Relaxed structures from a DFT study of N on O's site in amorphous In-Ga oxide (In:Ga = 1:5)

They can include metastable forms and reference structures, such as a clean host or a free molecule. Learned potentials proposed many of the starting structures, and made any amorphous part.

A periodic cell (Ga60In12NO107, charge -1), relaxed in r2SCAN:
180
Lattice="13.0567 0 0 0 13.0567 0 0 0 13.0567" pbc="T T T"
Ga 11.287 1.092 0.066
O 5.083 10.623 0.055
O 12.524 10.212 0.193
O 12.542 2.479 0.277
Ga 9.594 5.365 0.366
In 1.022 11.587 0.362
O 6.021 5.423 0.545
O 1.736 0.508 0.611
In 7.152 10.638 0.6
Ga 6.352 1.039 0.79
Ga 12.158 4.185 0.793
O 4.527 0.432 0.897
O 12.867 7.405 0.902
O 9.923 8.547 0.967
Ga 2.303 4.024 1.183
O 3.323 5.505 1.194
O 0.633 4.802 1.55
Ga 2.989 8.736 1.499
O 10.904 0.232 1.661
O 2.261 10.359 1.717
Ga 9.72 11.816 1.654
Ga 3.008 1.041 1.783
O 10.678 4.561 1.819
O 8.593 6.19 1.826
O 4.546 7.808 1.825
In 11.688 9.178 1.854
Ga 6.791 5.505 2.214
O 7.295 9.066 2.15
O 3.018 2.774 2.32
Ga 8.791 7.977 2.328
Ga 0.53 6.561 2.354
O 8.035 11.835 2.383
O 6.723 1.463 2.539
O 2.07 7.548 2.605
O 0.376 11.854 2.624
O 10.842 10.896 2.757
O 7.682 3.994 2.862
Ga 3.442 6.323 2.87
Ga 5.822 8.373 3.034
Ga 11.836 12.569 3.17
O 5.184 4.57 3.323
Ga 1.193 10.344 3.259
O 13.042 8.917 3.408
O 2.69 0.328 3.498
In 9.569 4.509 3.53
Ga 7.209 12.954 3.507
O 6.606 6.763 3.588
O 10.06 8.051 3.632
O 12.697 1.287 3.706
Ga 6.326 3.002 3.672
O 2.343 4.955 3.659
O 5.537 12.2 3.783
O 12.971 6.203 4.052
Ga 3.48 3.533 4.167
O 4.901 9.384 4.223
Ga 4.309 0.37 4.409
O 4.775 2.119 4.412
Ga 1.295 1.141 4.473
O 4.05 6.976 4.495
O 9.777 2.647 4.578
O 2.277 10.217 4.673
O 10.786 12.973 4.688
Ga 0.856 4.574 4.782
Ga 11.432 1.886 4.936
Ga 5.393 5.753 4.906
O 1.852 2.819 4.987
O 12.179 3.818 5.029
Ga 12.947 7.825 5.039
O 7.761 0.6 5.117
Ga 5.148 10.893 5.227
Ga 3.321 8.576 5.311
Ga 10.033 8.817 5.259
O 6.917 3.32 5.484
O 9.595 5.367 5.457
Ga 8.399 2.25 5.727
O 9.228 10.404 5.681
O 4.346 4.402 5.755
O 1.578 7.854 5.807
O 11.802 9.147 5.757
O 1.029 0.035 5.962
O 4.173 12.502 5.961
O 6.757 10.969 6.095
Ga 10.088 12.008 6.063
Ga 11.305 4.961 6.241
O 6.476 6.294 6.322
In 2.271 11.412 6.413
O 1.565 4.969 6.532
O 8.82 7.976 6.503
O 3.92 9.963 6.5
Ga 8.321 6.159 6.59
O 12.063 6.619 6.583
Ga 5.285 3.092 6.708
O 11.509 1.428 6.762
Ga 7.846 9.636 6.932
In 6.95 12.836 6.949
Ga 2.029 6.666 7.131
O 3.588 2.322 7.215
O 3.739 7.308 7.155
Ga 0.051 0.687 7.397
Ga 2.209 3.471 7.41
Ga 12.169 10.04 7.363
O 8.968 12.785 7.394
O 6.042 1.522 7.496
O 8.864 2.477 7.537
O 11.217 11.584 7.497
Ga 5.512 7.252 7.604
O 0.885 10.307 7.606
O 6.257 8.922 7.673
O 0.793 2.381 7.851
O 11.293 4.185 7.859
Ga 10.685 2.512 8.099
O 8.332 5.177 8.168
O 5.869 3.986 8.332
In 4.202 0.682 8.354
Ga 12.113 7.024 8.406
In 4.621 10.166 8.421
O 3.029 12.041 8.373
O 11.423 8.764 8.528
O 8.829 10.177 8.498
O 5.721 12.066 8.534
Ga 7.629 3.406 8.613
O 0.918 6.735 8.67
Ga 9.508 11.874 8.897
O 0.354 12.889 8.967
O 2.5 4.254 9.222
O 5.663 6.831 9.363
Ga 9.765 8.875 9.411
In 1.59 11.033 9.505
O 11.589 1.771 9.569
Ga 0.182 2.603 9.564
O 10.914 6.398 9.665
O 3.077 9.573 9.722
Ga 5.448 5.074 9.778
O 8.226 7.881 9.791
Ga 1.393 5.542 10.007
O 4.33 2.054 10.067
In 8.746 5.892 10.1
O 7.534 2.278 10.196
O 13.021 4.332 10.233
Ga 6.37 11.727 10.244
O 8.065 12.262 10.248
O 9.778 3.91 10.263
O 5.761 9.994 10.295
O 10.503 12.15 10.376
Ga 12.2 12.765 10.351
Ga 11.337 4.873 10.623
O 1.507 1.953 10.651
Ga 6.608 8.33 10.719
O 13.002 11.015 10.696
Ga 3.05 3.207 10.814
O 7.001 4.874 10.781
Ga 5.898 1.664 10.92
O 0.015 8.11 11.087
O 10.386 9.243 11.117
O 5.257 12.924 11.13
O 4.35 4.604 11.192
Ga 9.032 2.684 11.435
Ga 12.171 9.612 11.51
In 3.887 9.517 11.628
O 1.911 6.015 11.677
O 5.132 7.815 11.737
Ga 8.981 12.607 11.841
O 2.712 11.444 11.998
O 12.695 0.265 12.095
O 9.125 6.591 12.091
N 9.695 1.212 12.241
O 7.58 9.131 12.169
Ga 9.251 8.427 12.332
Ga 1.002 1.703 12.437
Ga 0.938 7.424 12.445
Ga 6.772 4.221 12.496
O 11.296 5.024 12.46
O 6.114 2.439 12.609
O 2.351 3.098 12.65
In 4.131 6.263 12.556
Ga 4.29 12.215 12.623
O 2.611 8.261 12.818
O 8.554 3.89 12.853
O 7.17 12.75 12.949
O 9.279 11.202 13.043

A periodic cell (Ga60In12NO107, charge -1), relaxed in HSE06:
180
Lattice="13.0567 0 0 0 13.0567 0 0 0 13.0567" pbc="T T T"
Ga 11.283 1.093 0.064
O 5.12 10.621 0.051
O 12.569 10.231 0.178
O 12.529 2.482 0.291
Ga 9.583 5.364 0.374
In 1.075 11.577 0.408
O 6.017 5.417 0.542
O 1.724 0.516 0.61
In 7.17 10.648 0.62
Ga 6.359 1.045 0.795
Ga 12.143 4.179 0.816
O 4.532 0.445 0.903
O 12.888 7.423 0.896
O 9.949 8.547 0.981
Ga 2.302 4.045 1.172
O 3.32 5.528 1.172
O 0.627 4.81 1.54
Ga 2.993 8.729 1.498
Ga 9.727 11.828 1.647
O 10.911 0.234 1.662
O 2.275 10.348 1.75
Ga 3.006 1.065 1.762
O 10.663 4.563 1.838
O 8.573 6.209 1.799
O 4.547 7.822 1.838
In 11.719 9.201 1.822
Ga 6.795 5.511 2.208
O 7.3 9.074 2.164
O 3.02 2.792 2.296
Ga 0.53 6.562 2.348
Ga 8.795 7.984 2.327
O 8.053 11.84 2.388
O 6.743 1.465 2.542
O 2.066 7.545 2.591
O 0.383 11.835 2.642
O 10.857 10.896 2.728
O 7.685 4.007 2.871
Ga 3.438 6.33 2.861
Ga 5.825 8.379 3.043
Ga 11.841 12.559 3.168
O 5.193 4.563 3.313
Ga 1.199 10.326 3.28
O 13.031 8.917 3.402
O 2.695 0.346 3.472
In 9.566 4.474 3.545
Ga 7.219 12.955 3.507
O 2.349 4.955 3.645
O 6.594 6.761 3.58
O 12.696 1.271 3.711
Ga 6.325 3.003 3.667
O 10.024 8.03 3.656
O 5.556 12.195 3.785
O 12.979 6.201 4.044
Ga 3.484 3.531 4.152
O 4.914 9.371 4.255
Ga 4.312 0.361 4.38
O 4.769 2.11 4.381
Ga 1.302 1.141 4.457
O 4.046 6.972 4.485
O 9.781 2.629 4.595
O 2.28 10.203 4.691
O 10.801 12.945 4.699
Ga 0.865 4.567 4.774
Ga 11.437 1.869 4.935
O 1.851 2.822 4.95
Ga 5.389 5.752 4.889
O 12.184 3.816 5.021
Ga 12.937 7.819 5.028
O 7.779 0.57 5.125
Ga 5.141 10.891 5.234
Ga 3.33 8.562 5.345
Ga 10.011 8.802 5.269
O 6.918 3.282 5.476
O 9.586 5.351 5.454
Ga 8.396 2.221 5.733
O 4.366 4.386 5.734
O 9.203 10.387 5.685
O 1.56 7.856 5.803
O 11.782 9.123 5.759
O 4.153 12.481 5.918
O 1.052 0.056 5.959
O 6.735 10.954 6.133
Ga 10.068 11.987 6.06
Ga 11.302 4.951 6.227
O 6.469 6.281 6.315
In 2.273 11.416 6.403
O 1.584 4.966 6.522
O 8.807 7.962 6.515
O 3.916 9.97 6.522
Ga 8.312 6.149 6.588
O 12.06 6.602 6.58
Ga 5.289 3.08 6.7
O 11.531 1.426 6.756
Ga 7.834 9.617 6.95
In 6.946 12.817 6.957
Ga 2.009 6.67 7.12
O 3.721 7.32 7.115
O 3.583 2.345 7.228
Ga 0.087 0.721 7.389
Ga 2.214 3.492 7.441
Ga 12.154 10.022 7.359
O 8.955 12.768 7.395
O 5.997 1.476 7.451
O 8.863 2.467 7.541
O 11.171 11.54 7.503
Ga 5.491 7.234 7.594
O 0.865 10.328 7.584
O 6.246 8.899 7.686
O 11.271 4.179 7.84
O 0.792 2.411 7.865
Ga 10.693 2.503 8.08
O 8.328 5.186 8.178
In 4.187 0.696 8.348
O 5.891 3.939 8.332
O 2.996 12.088 8.346
Ga 12.098 7.005 8.397
In 4.644 10.165 8.423
O 11.412 8.743 8.522
O 8.825 10.156 8.51
O 5.699 12.066 8.547
Ga 7.659 3.418 8.627
O 0.907 6.726 8.661
Ga 9.52 11.851 8.885
O 0.334 12.904 8.951
O 2.492 4.264 9.239
O 5.597 6.78 9.332
Ga 9.767 8.864 9.426
In 1.578 11.05 9.46
O 11.581 1.794 9.562
Ga 0.164 2.628 9.572
O 10.902 6.397 9.666
O 3.097 9.645 9.729
Ga 5.445 5.04 9.762
O 8.214 7.885 9.829
Ga 1.386 5.555 10.012
O 4.318 2.041 10.075
In 8.731 5.897 10.111
O 7.53 2.286 10.202
O 13.004 4.359 10.234
Ga 6.369 11.742 10.248
O 8.069 12.248 10.248
O 9.765 3.93 10.286
O 5.779 10.005 10.307
Ga 12.198 12.774 10.345
O 10.502 12.164 10.364
Ga 11.322 4.891 10.649
O 1.485 1.977 10.657
O 13.008 11.026 10.661
Ga 3.041 3.202 10.822
O 6.994 4.874 10.78
Ga 6.633 8.375 10.779
Ga 5.893 1.674 10.923
O 0.031 8.125 11.091
O 10.406 9.239 11.123
O 5.276 12.936 11.149
O 4.354 4.588 11.19
Ga 9.027 2.688 11.443
Ga 12.196 9.631 11.498
In 3.894 9.535 11.631
O 1.926 6.042 11.666
O 5.128 7.821 11.716
Ga 8.991 12.608 11.827
O 12.68 0.294 12.075
O 9.147 6.593 12.088
O 2.745 11.443 12.057
N 9.691 1.214 12.24
O 7.608 9.128 12.217
Ga 9.281 8.422 12.346
Ga 0.983 1.708 12.438
Ga 0.957 7.444 12.443
Ga 6.767 4.22 12.493
O 11.287 5.018 12.483
In 4.148 6.254 12.532
O 6.12 2.439 12.61
O 2.335 3.104 12.649
Ga 4.328 12.214 12.644
O 2.62 8.29 12.813
O 8.545 3.893 12.856
O 9.283 11.218 13.041
O 7.171 12.748 12.972
